Relaxed structures: P42/mnm ZnF2(110) on F-43m AlP(110)

3 cells of ZnF2(110) on 3 of AlP(110), with [1-10] along [1-1-2]; the film is strained by +1.0% and +0.7% in the plane and −0.3% along its normal. The learned potential PET-MAD placed the film on the substrate, for up to three pairs of terminations. DFT then relaxed up to 6 Å on each side of the interface, with the rest of the substrate held and the rest of the film rigid, and the same atoms of each slab alone.

The interface (30 Al, 72 F, 30 P and 36 Zn atoms), relaxed in r2SCAN+rVV10:
168
Lattice="3.8633 5.4636 0 -7.7267 5.4636 0 0 0 51.2" pbc="T T F"
P -0.005 1.223 6.661
P -3.868 6.686 6.661
P -0.005 6.686 6.661
Al -1.936 2.326 7.269
Al -5.799 7.79 7.269
Al -1.936 7.79 7.269
Al -0.001 0.003 8.684
Al -3.864 5.466 8.684
Al -0.001 5.466 8.684
P -5.797 4.099 8.778
P -1.934 4.099 8.778
P 1.93 4.099 8.778
P 0 1.342 10.677
Al -1.93 2.717 10.716
P -3.863 6.806 10.677
P 0 6.806 10.677
Al -5.794 8.181 10.716
Al -1.93 8.181 10.716
Al 0 0 12.623
P -5.795 4.098 12.623
P -1.932 4.098 12.623
P 1.932 4.098 12.623
Al -3.863 5.464 12.623
Al 0 5.464 12.623
P 0 1.366 14.555
Al -1.932 2.732 14.555
Al 1.932 2.732 14.555
P -3.863 6.83 14.555
P 0 6.83 14.555
Al -1.932 8.195 14.555
Al 0 0 16.487
P -5.795 4.098 16.487
P -1.932 4.098 16.487
P 1.932 4.098 16.487
Al -3.863 5.464 16.487
Al 0 5.464 16.487
P 0 1.366 18.418
Al -1.932 2.732 18.418
Al 1.932 2.732 18.418
P -3.863 6.83 18.418
P 0 6.83 18.418
Al -1.932 8.195 18.418
Al 0.009 0.022 20.338
Al -3.902 5.436 20.343
Al 0.01 5.426 20.297
P -1.947 4.093 20.389
P 1.967 4.091 20.392
P -1.972 9.527 20.376
P -0.022 6.86 22.132
P 0.052 1.484 22.2
P -3.926 6.712 22.341
Al -2.016 8.104 22.296
Al -1.94 2.733 22.359
Al -5.73 8.279 22.419
Al -0.03 5.472 23.993
Al -3.999 5.134 24.114
Al -7.622 5.563 24.053
P 1.989 4.321 24.315
P -2.115 9.345 24.284
P -1.879 4.019 24.427
F -0.158 6.812 25.078
F 0.483 1.367 25.263
F -4.278 6.033 25.607
Zn -0.933 3.043 26.473
Zn -2.593 8.579 26.57
Zn 2.306 4.613 26.709
F 1.984 6.751 26.801
F 0.234 4.717 26.896
F -2.105 6.59 26.949
Zn -5.994 6.656 26.912
F -4.685 8.183 26.947
F -4.352 3.314 26.976
Zn -0.026 6.776 27.006
F -3.293 10.462 27.01
Zn -3.241 4.982 27.096
F 0.416 2.253 27.92
F -2.001 3.862 28.075
F -4.717 5.744 28.151
F 2.343 4.779 28.752
F -2.668 8.509 28.759
F -0.11 6.691 28.912
Zn 0.476 2.138 30.016
F -6.751 5.622 30.042
F -2.622 5.898 30.017
Zn -4.012 9.389 29.97
F -1.538 1.93 30.078
F -4.117 3.778 30.1
Zn -2.078 3.906 30.095
F -0.049 4.088 30.117
Zn -4.688 5.749 30.128
Zn 1.158 5.723 30.125
Zn -1.468 7.591 30.094
F -5.212 7.74 30.053
F 2.418 4.838 31.376
F -0.158 6.659 31.376
F -2.733 8.48 31.376
F 0.485 2.106 32.081
F -2.09 3.927 32.081
F -4.666 5.748 32.081
Zn -0.804 3.016 33.379
F 0.373 4.668 33.38
Zn -3.379 4.837 33.379
Zn 2.418 4.835 33.379
F -2.203 6.489 33.38
Zn -5.955 6.658 33.379
Zn -0.158 6.656 33.379
F 1.888 6.824 33.377
F -4.778 8.31 33.38
Zn -2.733 8.478 33.379
F -0.687 8.645 33.377
F -3.263 10.466 33.377
F 0.486 2.106 34.676
F -2.089 3.927 34.676
F -4.665 5.748 34.676
F 2.417 4.838 35.381
F -0.158 6.659 35.381
F -2.734 8.48 35.381
F -1.559 1.936 36.68
Zn 0.486 2.104 36.679
F -4.134 3.757 36.68
Zn -2.089 3.925 36.679
F -0.044 4.092 36.677
F -6.71 5.578 36.68
Zn -4.665 5.746 36.679
Zn 1.128 5.747 36.679
F -2.619 5.913 36.677
Zn -1.448 7.569 36.679
F -5.195 7.735 36.677
Zn -4.023 9.39 36.679
F 2.418 4.838 37.977
F -0.158 6.659 37.977
F -2.733 8.48 37.977
F 0.485 2.106 38.682
F -2.09 3.927 38.682
F -4.666 5.748 38.682
Zn -0.802 3.017 39.937
Zn -3.378 4.838 39.937
Zn -5.953 6.659 39.937
F 0.363 4.671 39.973
Zn 2.415 4.84 40.013
F -2.212 6.492 39.973
Zn -0.161 6.661 40.013
F 1.891 6.83 39.973
F -4.788 8.313 39.973
Zn -2.736 8.482 40.013
F -0.684 8.652 39.973
F -3.26 10.473 39.973
F 0.489 2.108 41.239
F -2.087 3.93 41.239
F -4.662 5.751 41.239
F 2.418 4.838 42.002
F -0.157 6.659 42.002
F -2.733 8.48 42.002
Zn 0.487 2.108 43.202
Zn -2.088 3.929 43.202
Zn -4.664 5.751 43.202
F -1.513 2.012 43.41
F -4.089 3.833 43.41
F -0.088 4.025 43.409
F -6.664 5.654 43.41
Zn 1.133 5.747 43.431
F -2.664 5.846 43.409
Zn -1.443 7.568 43.431
F -5.239 7.667 43.409
Zn -4.018 9.389 43.431
F 2.424 4.837 44.555
F -0.152 6.659 44.555
F -2.728 8.48 44.555

The strained slab of P42/mnm ZnF2(110) alone (72 F and 36 Zn atoms), relaxed in r2SCAN+rVV10:
108
Lattice="3.8633 5.4636 0 -7.7267 5.4636 0 0 0 33.6" pbc="T T F"
F 0.452 2.118 7.286
F -2.124 3.939 7.285
F -4.699 5.761 7.286
Zn -0.836 3.029 8.403
Zn -3.412 4.85 8.403
F 0.383 4.753 8.427
F -2.193 6.574 8.427
Zn -5.987 6.671 8.403
F 1.808 6.769 8.428
F -4.769 8.396 8.427
F -0.768 8.59 8.427
F -3.343 10.411 8.427
Zn 2.383 4.85 8.633
Zn -0.193 6.671 8.633
Zn -2.768 8.493 8.633
F 0.451 2.119 9.831
F -2.124 3.94 9.831
F -4.7 5.761 9.831
F 2.381 4.85 10.586
F -0.194 6.671 10.586
F -2.77 8.492 10.586
Zn 0.45 2.118 11.817
Zn -2.126 3.939 11.817
Zn -4.701 5.761 11.817
F -1.603 1.947 11.855
F -4.178 3.768 11.855
F -0.073 4.111 11.857
F -6.754 5.59 11.856
Zn 1.094 5.761 11.894
F -2.649 5.932 11.857
Zn -1.482 7.582 11.894
F -5.224 7.753 11.857
Zn -4.058 9.403 11.894
F 2.381 4.85 13.147
F -0.194 6.671 13.147
F -2.77 8.492 13.147
F 0.449 2.118 13.852
F -2.127 3.939 13.852
F -4.702 5.76 13.852
Zn -0.84 3.027 15.15
Zn -3.416 4.849 15.15
Zn 2.381 4.847 15.15
Zn -5.992 6.67 15.15
Zn -0.194 6.668 15.15
F 1.852 6.836 15.148
Zn -2.77 8.49 15.15
F -0.724 8.657 15.148
F -3.299 10.478 15.148
F 0.336 4.679 15.15
F -2.239 6.501 15.15
F -4.815 8.322 15.15
F 0.45 2.118 16.447
F -2.126 3.939 16.447
F -4.702 5.76 16.447
F 2.381 4.85 17.152
F -0.195 6.671 17.152
F -2.771 8.492 17.152
F -0.08 4.104 18.448
Zn 1.091 5.759 18.45
F -2.656 5.925 18.448
Zn -1.484 7.58 18.45
F -5.231 7.747 18.448
Zn -4.06 9.402 18.45
F -1.595 1.948 18.451
Zn 0.45 2.115 18.45
F -4.171 3.769 18.451
Zn -2.126 3.937 18.45
F -6.747 5.59 18.451
Zn -4.701 5.758 18.45
F 2.381 4.85 19.748
F -0.194 6.671 19.748
F -2.77 8.492 19.748
F 0.449 2.118 20.452
F -2.127 3.939 20.452
F -4.702 5.76 20.452
Zn -0.839 3.029 21.708
F 0.327 4.683 21.743
Zn -3.414 4.85 21.708
F -2.249 6.504 21.743
Zn -5.99 6.671 21.708
F 1.855 6.842 21.744
F -4.824 8.325 21.743
F -0.721 8.664 21.744
F -3.296 10.485 21.744
Zn 2.378 4.851 21.784
Zn -0.197 6.673 21.784
Zn -2.773 8.494 21.784
F 0.452 2.12 23.01
F -2.123 3.942 23.01
F -4.699 5.763 23.01
F 2.382 4.85 23.773
F -0.194 6.671 23.773
F -2.769 8.492 23.773
Zn 0.451 2.12 24.973
Zn -2.125 3.941 24.973
Zn -4.7 5.763 24.973
F -1.55 2.024 25.181
F -4.125 3.845 25.181
F -0.125 4.037 25.18
F -6.701 5.666 25.181
Zn 1.096 5.758 25.201
F -2.7 5.858 25.18
Zn -1.479 7.58 25.201
F -5.276 7.679 25.18
Zn -4.055 9.401 25.201
F 2.387 4.849 26.326
F -0.189 6.67 26.326
F -2.764 8.492 26.326
